Relaxed surfaces of Ga2CdSnAs4 (I-4)

Miller indices refer to the conventional cell with roughly a = 5.9 Å, c = 11.7 Å. A slab's termination, or an adsorbate's site, needn't be the most stable one. Unless it was free, the lattice is the bulk crystal's, which may come from another functional.

A (102) slab (20 As, 5 Cd, 10 Ga and 5 Sn atoms), relaxed in r2SCAN+rVV10 with the first 8 atoms held:
40
Lattice="5.8644 0 0 0 16.5322 0 0 0 22.8417" pbc="T T F"
As 1.467 0.097 11.323
Ga 2.932 2.053 11.409
As 1.605 4.106 11.398
Ga 2.932 6.186 11.409
Cd 2.932 10.319 11.409
As 1.327 12.374 11.396
Sn 2.932 14.452 11.409
As 1.465 8.166 11.519
As 1.51 4.278 6.829
As 1.06 0.121 7.05
As 1.396 8.273 7.125
As 1.248 12.241 7.102
Cd 2.461 14.491 7.622
Sn 2.541 2.095 7.724
Ga 2.569 6.238 7.744
Ga 2.529 10.355 7.818
Cd 0.157 4.116 9.168
Ga 0.089 12.449 9.23
Sn 5.842 8.274 9.343
As 4.443 10.474 9.291
As 4.508 14.447 9.273
Ga 0.026 16.491 9.298
As 4.33 6.138 9.372
As 4.462 2.002 9.462
As 4.31 1.976 13.434
As 4.378 6.273 13.439
As 4.62 10.285 13.436
Sn 5.858 4.103 13.508
Ga 5.859 12.418 13.478
Ga 0.059 8.173 13.556
As 4.432 14.413 13.562
Cd 0.178 16.521 13.669
Sn 2.577 10.339 14.979
Ga 2.503 1.968 15.08
Ga 2.552 14.509 15.073
Cd 2.467 6.066 15.213
As 1.278 12.494 15.617
As 1.2 8.315 15.734
As 1.182 3.871 15.82
As 1.545 16.476 15.955

A (121) slab (16 As, 4 Cd, 8 Ga and 4 Sn atoms), relaxed in r2SCAN+rVV10 with the first 12 atoms held:
32
Lattice="7.1507 0 0 0.0637 10.9504 0 0 0 24.3579" pbc="T T F"
As 4.751 5.434 10.577
Ga 2.405 4.697 10.771
As 3.667 9.511 11.147
Cd 1.234 8.609 11.411
As 2.459 2.379 11.613
Sn 7.151 1.57 12.051
As 1.147 6.161 12.307
Ga 5.98 5.482 12.69
As 7.156 10.131 13.136
Ga 4.81 9.394 13.33
As 6.008 3.258 13.705
Cd 3.575 2.356 13.97
As 3.28 8.654 7.334
As 2.548 0.081 7.828
Ga 1.581 7.117 8.179
As 1.742 4.742 8.367
Ga 0.412 10.82 8.781
As 7.04 8.523 9.063
Cd 6.528 4.117 9.153
Sn 4.6 7.836 9.494
As 5.943 1.539 9.669
Ga 3.563 0.713 10.045
As 4.721 7.042 14.109
Sn 2.27 6.236 14.699
As 3.6 10.782 14.901
Ga 1.225 10.219 15.304
Ga 0.528 2.807 15.498
As 2.556 3.953 15.932
Cd 6.377 7.429 15.951
As 1.57 8.052 16.513
As 0.152 0.878 16.871
Sn 4.614 1.048 16.965

A (110) slab (12 As, 3 Cd, 6 Ga and 3 Sn atoms), relaxed in r2SCAN+rVV10 with the first 8 atoms held:
24
Lattice="7.1507 0 0 -2.3411 6.7566 0 0 0 24.9434" pbc="T T F"
As 3.548 2.443 11.337
Ga 3.575 0 11.434
Cd -1.171 3.378 11.434
As -1.083 5.983 11.531
As 2.463 6.001 13.408
Ga 0 0 13.507
Sn 2.405 3.378 13.507
As -0.054 2.464 13.607
As 3.477 2.794 7.133
As -1.369 5.913 7.076
Cd 3.259 0.275 7.677
Ga 5.612 3.618 7.784
As 0.094 2.619 9.261
Ga 2.465 3.356 9.259
Sn 4.809 6.754 9.316
As 2.362 5.824 9.482
As -1.119 5.818 15.472
Ga -1.153 3.362 15.622
As 3.667 2.567 15.68
Cd 1.369 6.683 15.71
Sn 6.833 0.152 17.221
Ga 2.132 3.657 17.184
As -0.073 2.71 17.791
As 2.316 5.882 18.135

A (114) slab (20 As, 5 Cd, 10 Ga and 5 Sn atoms), relaxed in r2SCAN+rVV10 with the first 16 atoms held:
40
Lattice="8.2936 0 0 4.1468 10.1351 0 0 0 25.2467" pbc="T T F"
Sn 4.147 6.697 10.836
Ga 8.294 6.697 10.836
As 4.246 9.32 10.794
As 8.194 9.161 10.906
As 6.123 2.538 11.957
Ga 6.22 10.068 12.028
Cd 10.367 10.068 12.028
As 2.171 2.375 12.071
Ga 4.147 3.303 13.22
Sn 8.294 3.303 13.22
As 8.393 5.927 13.178
As 4.048 5.767 13.29
As 6.123 9.279 14.341
Cd 6.22 6.674 14.412
Ga 10.367 6.674 14.412
As 10.464 9.117 14.455
As 6.126 9.619 6.888
As 10.443 9.49 7.027
Cd 6.207 7.353 7.911
Ga 10.337 7.528 8.127
As 8.13 2.499 8.189
As 4.26 2.655 8.217
Ga 0.086 0.109 8.418
Sn 4.065 0.101 8.418
Cd 2.013 2.944 9.474
Ga 6.235 3.074 9.534
As 10.269 5.757 9.626
As 6.317 5.613 9.743
As 4.161 2.497 15.61
Sn 8.251 9.984 15.64
As 8.235 2.261 15.7
Ga 4.208 9.841 15.739
Ga 6.248 3.398 16.323
Cd 1.979 3.62 16.52
As 10.295 6.16 16.841
As 6.071 5.676 16.944
Ga 8.05 6.95 17.31
As 4.971 9.368 18.037
As 7.457 9.189 18.055
Sn 4.142 6.797 18.523

A (100) slab (16 As, 4 Cd, 8 Ga and 4 Sn atoms), relaxed in r2SCAN+rVV10:
32
Lattice="5.8644 0 0 0 11.651 0 0 0 26.1062" pbc="T T F"
As 3.713 9.671 7.192
As 1.897 7.93 7.301
Sn 2.626 0.038 8.634
Ga 5.744 8.898 8.583
Cd 0.707 2.123 8.866
Ga 2.655 6.429 9.03
As 1.631 4.396 10.001
As 4.628 7.262 10.045
As 4.384 1.388 10.16
As 1.169 10.197 10.217
Ga 3.02 2.945 11.499
Cd 2.902 8.702 11.475
Ga 5.789 0.033 11.647
Sn 0.065 5.731 11.675
As 1.463 1.509 12.879
As 4.491 10.116 13.029
As 4.306 4.291 13.078
As 1.469 7.334 13.228
Sn 2.867 11.557 14.431
Ga 3.008 5.858 14.459
Cd 0.03 2.877 14.631
Ga 5.777 8.771 14.607
As 1.763 4.371 15.889
As 4.413 7.213 15.946
As 4.169 1.437 16.061
As 1.302 10.222 16.105
Ga 0.278 0.603 17.077
Cd 2.226 7.948 17.24
Ga 3.053 3.072 17.523
Sn 0.306 5.864 17.472
As 1.035 2.104 18.805
As 5.084 3.846 18.914

A (233) slab (28 As, 7 Cd, 14 Ga and 7 Sn atoms), relaxed in r2SCAN+rVV10 with the first 20 atoms held:
56
Lattice="10.9506 0 0 4.6278 12.1951 0 0 0 24.5935" pbc="T T F"
Ga 1.529 3.575 10.566
Cd 8.574 2.274 10.941
As 11.729 5.906 10.867
As 7.658 4.703 11.192
Sn 4.669 0.974 11.316
As 3.847 3.465 11.403
Ga 5.392 11.868 11.691
As 11.022 2.015 11.802
Ga 12.438 10.567 12.066
As 7.06 0.702 12.367
Cd 8.533 9.266 12.441
As 7.616 11.694 12.692
Sn 4.628 7.965 12.816
As 14.756 10.457 12.903
Ga 11.673 6.664 13.191
As 10.981 9.006 13.302
Ga 7.768 5.363 13.566
Cd 3.863 4.062 13.941
As 7.018 7.694 13.867
As 2.947 6.491 14.192
As 8.561 5.126 7.384
As 6.207 4.327 7.69
Sn 14.118 11.005 7.756
Ga 10.074 3.261 7.873
As 1.502 3.474 8.066
Ga 6.574 1.999 8.165
Cd 2.103 1.003 8.366
As 8.817 1.316 8.401
As 4.739 0.431 8.664
Ga 10.151 10.381 9.096
As 5.407 11.149 9.297
Ga 6.303 8.956 9.546
As 12.437 10.039 9.616
Sn 9.311 6.05 9.764
Cd 13.253 7.625 9.764
As 8.648 8.638 9.779
Ga 5.528 4.776 10.068
As 4.808 7.178 10.23
As 10.135 5.105 14.304
Sn 10.98 2.549 14.41
Ga 6.995 1.406 14.759
As 6.398 3.826 14.831
Ga 3.186 0.374 15.079
As 2.352 2.617 15.597
Cd 14.512 11.098 15.598
As 6.19 10.819 15.711
Sn 10.764 9.886 15.83
As 9.168 1.416 15.883
As 5.396 0.184 16.148
Ga 6.916 8.541 16.21
Ga 3.287 7.817 16.259
Cd 9.73 6.492 16.365
Sn 5.121 4.508 17.039
As 12.998 9.592 17.184
As 5.273 7.171 17.448
As 9.058 8.633 17.444

A (323) slab (28 As, 7 Cd, 14 Ga and 7 Sn atoms), relaxed in r2SCAN+rVV10 with the first 21 atoms held:
56
Lattice="10.9506 0 0 -4.6278 12.1951 0 0 0 24.6287" pbc="T T F"
As 3.178 1.98 10.613
Cd -2.293 11.708 10.688
As -0.673 3.267 10.796
Sn 9.38 0.814 11.063
As 6.242 4.419 11.151
Ga 5.475 2.115 11.438
As 2.246 5.786 11.691
Ga 1.57 3.416 11.813
As -1.492 7.184 12.113
Cd 8.616 4.717 12.188
As 5.609 8.471 12.297
Sn 4.711 6.018 12.563
As 1.572 9.623 12.651
Ga 0.806 7.319 12.938
As -2.424 10.989 13.191
Ga -3.099 8.62 13.313
As 9.417 0.192 13.613
Cd 3.947 9.921 13.688
As 5.567 1.479 13.797
Sn 0.042 11.222 14.063
As 1.531 2.631 14.151
As 0.845 2.761 7.016
As 7.95 4.048 7.247
As 4.289 5.257 7.486
As 0.015 6.359 8.125
Ga 0.452 0.913 8.344
Cd 7.229 1.94 8.311
Sn 3.001 3.343 8.388
Ga -0.874 4.153 8.446
As 7.043 7.662 8.451
Ga 6.419 5.301 8.753
As 3.198 9.059 8.809
Cd 2.448 6.559 9.071
As -0.659 10.347 9.119
Sn -1.514 7.92 9.518
As 6.193 11.316 9.678
Ga 5.347 8.734 9.779
Ga 1.518 10.147 10.178
As 6.861 0.423 10.292
Ga 0.735 0.343 14.442
Ga 7.866 1.631 14.829
As 8.641 3.995 14.778
Cd 3.898 3.013 14.917
As 4.852 5.386 15.243
As 0.79 6.471 15.325
Ga 7.213 5.715 15.583
Ga 3.079 6.894 15.759
As -2.944 8.009 15.779
Sn 0.098 3.895 16.088
Cd -0.306 8.581 16.325
As 3.712 9.075 16.432
Sn 6.167 9.713 16.484
As 0.07 11.09 16.72
Ga 2.469 11.118 16.738
As -0.013 0.046 16.916
As 8.552 0.774 17.134

A (312) slab (24 As, 6 Cd, 12 Ga and 6 Sn atoms), relaxed in r2SCAN+rVV10 with the first 16 atoms held:
48
Lattice="7.1507 0 0 -2.4685 15.8553 0 0 0 23.7877" pbc="T T F"
Ga 4.746 0.71 10.724
Ga 5.916 4.674 10.724
Sn -0.064 8.638 10.724
Cd 1.107 12.602 10.724
As 3.599 5.384 11.046
As 4.628 9.469 11.118
As 2.399 1.302 11.204
As -1.326 13.348 11.296
Sn 2.341 3.589 12.491
Cd 3.512 7.553 12.491
Ga 4.682 11.517 12.491
Ga -1.298 15.481 12.491
As 6.004 0.336 12.813
As -0.118 4.42 12.885
As 2.336 12.109 12.971
As 1.079 8.299 13.063
As -1.412 15.479 7.178
As 2.11 3.9 7.293
As 3.199 7.654 7.362
As 4.515 11.522 7.412
Sn 4.077 2.368 7.64
Ga 0.878 15.617 7.708
Cd 5.509 6.826 7.778
Ga -0.516 10.926 8.063
Cd 1.187 1.788 8.84
Ga 2.53 5.754 8.838
Ga 3.712 9.545 8.824
Sn 4.786 13.786 8.917
As 1.344 10.378 9.305
As 2.264 14.507 9.325
As 0.144 6.299 9.45
As 5.902 2.548 9.5
Ga -0.002 6.478 14.28
Sn 2.436 14.419 14.319
Cd 5.954 2.473 14.406
Ga 1.074 10.371 14.364
As -1.33 11.027 14.608
As -0.07 15.122 14.591
As 4.847 7.081 14.714
As 3.374 3.259 14.9
Ga 1.8 1.423 15.534
Ga 3.098 5.658 15.462
Cd -1.724 13.36 15.662
As 1.245 6.852 16.398
Sn 4.717 9.189 16.388
As 1.954 9.277 16.414
As 6.863 1.368 16.67
As 3.567 14.877 16.683

A (211) slab (16 As, 4 Cd, 8 Ga and 4 Sn atoms), relaxed in r2SCAN+rVV10 with the first 13 atoms held:
32
Lattice="7.1507 0 0 -0.0637 10.9504 0 0 0 24.1779" pbc="T T F"
As -0.005 6.915 10.126
Cd 1.171 2.342 10.388
As 5.889 3.17 10.832
Sn 7.087 9.38 11.028
As 4.628 10.263 11.282
Ga 5.916 5.468 11.668
As 3.599 6.221 11.871
Ga 4.746 1.556 12.307
As 2.399 2.218 12.685
Cd 3.512 8.595 12.947
As 1.079 9.424 13.391
Sn 2.341 4.683 13.587
As 7.033 5.566 13.841
As 4.605 0.954 7.384
As 3.245 7.803 7.929
Ga 6.7 0.447 8.157
Cd 5.379 6.379 8.257
Sn 4.617 3.531 8.482
As 2.059 4.02 8.569
Ga 3.771 9.958 8.934
As 1.37 10.848 9.389
Ga 2.353 6.208 9.644
Ga 1.191 0.718 14.287
As 5.971 1.574 14.527
Ga 0.166 7.791 14.885
Cd 5.413 4.082 15.25
As 4.951 8.338 15.237
Sn 4.41 10.766 15.722
As 3.057 4.688 16.139
Ga 3.151 7.09 16.194
As 1.98 10.916 16.585
As 1.36 8.51 16.959

A (323) slab (28 As, 7 Cd, 14 Ga and 7 Sn atoms), relaxed in r2SCAN+rVV10 with the first 21 atoms held:
56
Lattice="10.9506 0 0 -4.6278 12.1951 0 0 0 24.7729" pbc="T T F"
Sn 9.38 0.814 10.457
As 6.242 4.419 10.545
Ga 5.475 2.115 10.832
As 2.246 5.786 11.085
Ga 1.57 3.416 11.207
As -1.492 7.184 11.507
Cd 8.616 4.717 11.582
As 5.609 8.471 11.691
Sn 4.711 6.018 11.957
As 1.572 9.623 12.045
Ga 0.806 7.319 12.332
As -2.424 10.989 12.585
Ga -3.099 8.62 12.707
As 9.417 0.192 13.007
Cd 3.947 9.921 13.082
As 5.567 1.479 13.191
As 1.531 2.631 13.545
Sn 0.042 11.222 13.457
Ga 0.764 0.327 13.832
As 8.485 3.998 14.085
Ga 7.81 1.628 14.207
As 4.183 5.234 6.885
As -0.094 6.455 7.297
As 6.99 7.763 7.879
Sn 2.7 3.482 7.984
Ga 0.121 4.313 8.204
Cd 2.344 6.634 8.417
As -0.582 10.312 8.397
Ga 5.894 5.695 8.486
As 6.211 11.561 8.854
Sn -1.526 7.934 8.964
As 3.193 8.987 9.037
Ga 5.633 9.252 9.311
As 6.933 0.761 9.388
Ga 1.47 10.634 9.71
Cd -2.318 11.552 9.941
As 3.158 1.951 10.026
As -0.667 3.276 10.228
As 4.679 5.335 14.548
As 0.869 6.64 14.723
Cd 3.861 2.744 14.801
Ga 7.042 5.718 14.876
Sn 0.067 4.102 15.085
As 7.705 7.972 15.117
Ga 3.174 7.138 15.235
Cd -0.766 8.39 15.677
As 3.894 9.351 15.739
As 0.02 10.823 16.123
As -3.898 11.695 16.165
Ga 2.431 11.207 16.338
Ga 2.908 0.33 16.721
As 7.544 1.293 16.654
Cd 10.112 1.403 17.03
Sn 6.313 9.277 17.029
As 3.123 2.603 17.374
As 0.793 3.427 17.535

A (001) slab (24 As, 6 Cd, 12 Ga and 6 Sn atoms), relaxed in r2SCAN+rVV10 with the first 28 atoms held:
48
Lattice="8.2936 0 0 0 8.2936 0 0 0 31.8565" pbc="T T F"
As 6.123 0.099 11.576
As 6.317 4.048 11.576
As 1.976 4.246 11.576
As 2.171 8.194 11.576
Cd 2.073 2.073 13.015
Ga 6.22 2.073 13.015
Ga 2.073 6.22 13.015
Cd 6.22 6.22 13.015
As 8.194 1.976 14.455
As 4.246 2.171 14.455
As 4.048 6.123 14.455
As 0.099 6.317 14.455
Ga 0 0 15.928
Sn 4.147 0 15.928
Sn 0 4.147 15.928
Ga 4.147 4.147 15.928
As 1.976 0.099 17.402
As 2.171 4.048 17.402
As 6.123 4.246 17.402
As 6.317 8.194 17.402
Ga 2.073 2.073 18.841
Cd 6.22 2.073 18.841
Cd 2.073 6.22 18.841
Ga 6.22 6.22 18.841
As 4.048 1.976 20.28
As 0.099 2.171 20.28
As 8.194 6.123 20.28
As 4.246 6.317 20.28
Cd 6.22 2.073 8.175
As 3.733 1.977 8.49
As 0.414 2.17 8.49
Ga 6.22 6.22 8.452
As 0.204 6.15 8.55
As 3.942 6.291 8.55
Sn 0.037 0.092 10.093
Ga 4.123 0.085 10.069
Ga 0.024 4.062 10.069
Sn 4.11 4.055 10.093
Ga 0.108 4.202 21.777
Sn 4.071 4.176 21.757
Ga 4.039 8.239 21.777
Sn 0.076 8.264 21.757
As 6.114 0.339 23.193
As 6.326 3.808 23.193
As 2.013 4.96 23.3
As 2.134 7.481 23.3
Cd 6.22 6.22 23.795
Ga 6.22 2.073 25.18

A (111) slab (24 As, 6 Cd, 12 Ga and 6 Sn atoms), relaxed in r2SCAN+rVV10 with the first 19 atoms held:
48
Lattice="8.2936 0 0 -4.1468 12.3669 0 0 0 25.711" pbc="T T F"
Ga 2.073 2.049 10.708
Cd 6.22 2.049 10.708
As 1.976 9.622 11.097
As -1.976 9.555 11.284
Ga 0 10.976 11.684
Sn 4.147 10.976 11.684
As 4.246 6.214 12.087
As -0.099 6.149 12.27
Ga -2.073 7.537 12.661
Cd 2.073 7.537 12.661
As 1.976 2.743 13.05
As 6.317 2.676 13.237
Ga 0 4.098 13.638
Sn 4.147 4.098 13.638
As 0.099 11.702 14.04
As 4.048 11.637 14.223
Cd 2.073 0.658 14.614
Ga 6.22 0.658 14.614
As -2.171 8.231 15.003
As -2.141 10.955 6.889
As 2.193 10.752 7.185
As 0.199 7.36 8.014
Sn -0.044 11.747 8.115
Ga 4.238 11.716 8.152
Cd -1.866 8.839 8.637
Ga 2.02 8.767 8.765
As 6.169 4.025 8.936
As 4.149 7.556 8.863
As 2.162 3.927 9.133
Ga 4.2 5.24 9.743
Sn -0.002 5.376 9.711
As 0.096 0.705 10.163
As 4.054 0.644 10.373
As 2.215 8.206 15.216
Sn 0 9.585 15.631
Ga 4.201 9.643 15.732
As 0.122 4.605 16.08
Ga 2.028 6.016 16.116
Cd -2.001 6.007 16.219
As 4.047 4.686 16.284
As 6.202 1.36 16.999
Ga 4.031 2.361 17.056
As 1.965 1.228 17.264
Ga -2.069 11.274 17.952
Cd 2.086 11.313 17.998
Sn -0.075 2.834 18.114
As 4.274 9.928 18.14
As -0.109 9.918 18.198

A (116) slab (24 As, 6 Cd, 12 Ga and 6 Sn atoms), relaxed in r2SCAN+rVV10 with the first 16 atoms held:
48
Lattice="8.2936 0 0 0 13.7368 0 0 0 23.6692" pbc="T T F"
Cd 2.073 1.828 10.707
Ga 6.22 1.828 10.707
Sn 0 8.696 10.707
Ga 4.147 8.696 10.707
As 1.976 4.406 11.089
As 0.099 11.287 11.121
As 6.317 4.226 11.173
As 4.048 11.111 11.204
Ga 0 4.941 12.466
Sn 4.147 4.941 12.466
Ga 2.073 11.809 12.466
Cd 6.22 11.809 12.466
As 6.123 0.65 12.848
As 2.171 0.471 12.932
As 4.246 7.532 12.88
As 8.194 7.355 12.962
As 0.149 5.097 7.342
As 3.988 5.056 7.285
As 1.963 12.263 7.286
As 6.3 12.107 7.379
Sn 7.494 2.758 7.497
Ga 4.767 2.888 7.655
Cd 2.016 9.819 7.88
Ga 6.278 9.932 8.029
Ga 2.092 5.28 8.804
Cd 6.172 5.375 8.787
Ga 0.071 12.461 8.922
Sn 4.065 12.452 8.903
As 6.129 8.021 9.309
As 8.212 1.134 9.427
As 4.227 1.285 9.377
As 2.162 7.804 9.387
Ga 4.203 0.971 14.309
Sn 8.265 1.205 14.259
Ga 6.158 7.925 14.336
Cd 2.067 8.089 14.358
As 4.197 3.433 14.634
As 0.2 3.855 14.697
As 6.088 10.347 14.667
As 1.999 10.736 14.657
Ga 8.063 11.525 15.275
Ga 2.371 4.753 15.466
Cd 6.241 4.762 15.653
As 4.995 0.046 16.443
Sn 4.164 11.142 16.409
As 7.487 13.619 16.419
As 2.92 6.801 16.534
As 5.406 7.009 16.529

A (100) slab (16 As, 4 Cd, 8 Ga and 4 Sn atoms), relaxed in r2SCAN+rVV10 with the first 16 atoms held:
32
Lattice="5.8644 0 0 0 11.651 0 0 0 27.5736" pbc="T T F"
As 4.4 7.299 11.449
As 1.605 4.352 11.59
As 1.327 10.177 11.587
As 4.397 1.473 11.727
Ga 0 0 13.054
Ga 2.932 2.913 13.054
Sn 0 5.825 13.054
Cd 2.932 8.738 13.054
As 1.467 1.473 14.382
As 4.259 4.352 14.519
As 4.537 10.177 14.522
As 1.465 7.299 14.659
Sn 2.932 0 15.987
Cd 0 2.913 15.987
Ga 2.932 5.825 15.987
Ga 0 8.738 15.987
Cd 2.846 8.816 8.23
As 4.575 10.593 8.573
As 1.052 7.13 8.694
Sn 2.753 0.206 10.085
Ga 5.736 8.916 10.056
Cd 0.683 2.154 10.34
Ga 2.485 6.298 10.43
As 1.815 4.294 17.438
As 4.261 7.391 17.451
As 4.247 1.486 17.554
As 1.487 10.093 17.563
Ga 0.33 0.409 18.428
Sn 5.583 5.369 18.393
Ga 2.931 2.854 19.111
As 0.915 1.919 20.273
As 5.009 3.714 20.337

A (321) slab (28 As, 7 Cd, 14 Ga and 7 Sn atoms), relaxed in r2SCAN+rVV10 with the first 21 atoms held:
56
Lattice="7.1507 0 0 2.2774 17.393 0 0 0 25.3387" pbc="T T F"
As 7.145 7.272 10.773
Ga 5.853 16.899 10.9
As 1.258 0.28 10.99
Sn 7.087 9.843 11.302
As 4.628 10.754 11.424
Cd 1.171 2.787 11.705
As 5.889 3.672 12.023
Ga 4.682 13.123 12.108
As 2.336 13.833 12.384
Ga 5.916 6.067 12.511
As 3.599 6.842 12.601
Sn 2.277 16.404 12.913
As 6.969 17.316 13.035
Cd 3.512 9.348 13.316
As 8.23 10.233 13.634
Ga 4.746 2.292 13.719
As 2.399 3.002 13.995
Ga 8.258 12.629 14.122
As 5.94 13.404 14.212
Sn 2.341 5.573 14.524
As 7.033 6.484 14.646
As 4.557 11.545 7.314
As 2.297 1.201 7.44
As 6.081 4.125 7.618
As 2.188 15.088 7.757
Ga 6.673 11.22 8.203
Ga 1.1 3.239 8.273
As 3.36 7.769 8.434
Sn 4.346 13.923 8.434
Cd 5.667 6.502 8.715
Ga 3.071 17.148 8.697
As 4.347 0.727 8.865
Ga 3.738 9.976 9.251
As 8.568 11.124 9.499
Sn 4.766 3.203 9.691
As 2.419 4.32 9.912
Cd 8.46 13.815 9.98
Ga 2.42 6.735 10.448
As 5.916 14.475 10.405
Cd 5.978 15.871 15.089
As 3.515 16.906 15.169
Ga 7.019 8.849 15.384
As 4.698 9.677 15.631
As 5.973 2.579 15.846
Ga 1.223 1.91 15.869
Cd 5.448 5.138 16.22
As 2.429 13.163 16.18
Sn 5.014 12.228 16.447
Ga 9.164 15.561 16.467
Ga 3.079 8.301 16.785
As 3.121 5.892 16.998
Sn 4.365 1.033 17.239
Cd 8.149 11.418 17.362
As 8.038 8.909 17.622
As 7.12 15.922 17.574
As 2.084 1.604 18.077

A (312) slab (48 As, 12 Cd, 24 Ga and 12 Sn atoms), relaxed in r2SCAN+rVV10 with the first 38 atoms held:
96
Lattice="14.3014 0 0 -2.4685 15.8553 0 0 0 24.9827" pbc="T T F"
As 2.287 3.71 10.546
As 9.437 3.71 10.546
As 4.741 11.399 10.632
As 11.891 11.399 10.632
As 3.484 7.589 10.724
As 10.635 7.589 10.724
Cd 1.171 1.795 11.919
Cd 8.321 1.795 11.919
Ga 2.341 5.759 11.919
Ga 9.492 5.759 11.919
Ga 3.512 9.722 11.919
Ga 10.662 9.722 11.919
Sn 4.682 13.686 11.919
Sn 11.833 13.686 11.919
As 1.194 10.433 12.241
As 8.345 10.433 12.241
As 2.223 14.517 12.313
As 9.374 14.517 12.313
As -0.005 6.35 12.399
As 7.145 6.35 12.399
As 5.889 2.541 12.491
As 13.039 2.541 12.491
Ga 4.746 0.71 13.686
Ga 11.897 0.71 13.686
Ga 5.916 4.674 13.686
Ga 13.067 4.674 13.686
Sn -0.064 8.638 13.686
Sn 7.087 8.638 13.686
Cd 1.107 12.602 13.686
Cd 8.258 12.602 13.686
As 3.599 5.384 14.008
As 10.75 5.384 14.008
As 4.628 9.469 14.08
As 11.778 9.469 14.08
As 2.399 1.302 14.166
As 9.55 1.302 14.166
As -1.326 13.348 14.258
As 5.825 13.348 14.258
As 1.829 1.45 7.507
As 13.107 4.561 8.438
As 4.103 0.75 8.547
As 5.719 4.611 8.466
Ga 0.927 3.444 8.625
Sn 1.795 7.251 8.593
As -0.193 8.881 8.554
As 6.792 8.955 8.563
As 0.607 12.716 8.637
As 7.8 12.788 8.628
As 11.894 0.633 8.667
Ga 4.149 14.846 8.665
Ga 0.018 0.45 8.845
Ga 8.006 4.805 8.939
Sn 8.755 7.418 8.909
Cd 3.018 12.145 8.899
Cd 10.123 11.995 8.956
Cd 13.164 6.778 9.97
Ga 0.015 10.773 10.043
Sn 4.705 2.829 10.113
Sn 11.951 2.894 10.056
Cd 5.865 6.815 10.053
Ga 7.154 10.874 10.052
Ga 1.076 14.67 10.051
Ga 8.289 14.736 10.068
As 5.9 15.496 10.409
As -1.163 15.402 10.639
Ga 12.132 11.404 15.502
Ga 4.801 11.525 15.472
Ga 5.853 15.422 15.478
Sn 9.779 3.533 15.598
Sn 2.423 3.663 15.57
Cd 3.855 7.446 15.59
Cd 10.789 7.529 15.6
Ga -1.215 15.449 15.579
As 7.235 4.266 15.818
As 5.944 0.314 15.853
As 13.1 0.352 15.878
As 1.342 8.244 15.885
As 9.703 11.879 15.907
As -0.163 4.511 15.958
As 2.407 12.002 16.03
As 8.143 8.253 16.113
Sn 9.105 14.235 16.614
Cd 12.292 2.776 16.667
Ga -0.437 6.856 16.734
Ga 6.605 6.403 16.794
Ga 0.75 10.392 16.764
Ga 7.844 10.604 16.755
Sn 1.788 14.378 16.805
Cd 5.474 2.652 16.927
As 6.029 11.894 17.645
As 6.732 14.307 17.627
As -1.434 10.496 17.716
As -0.483 14.662 17.746
As 3.591 4.094 17.943
As 4.523 6.405 17.942
As 12.16 8.081 17.852
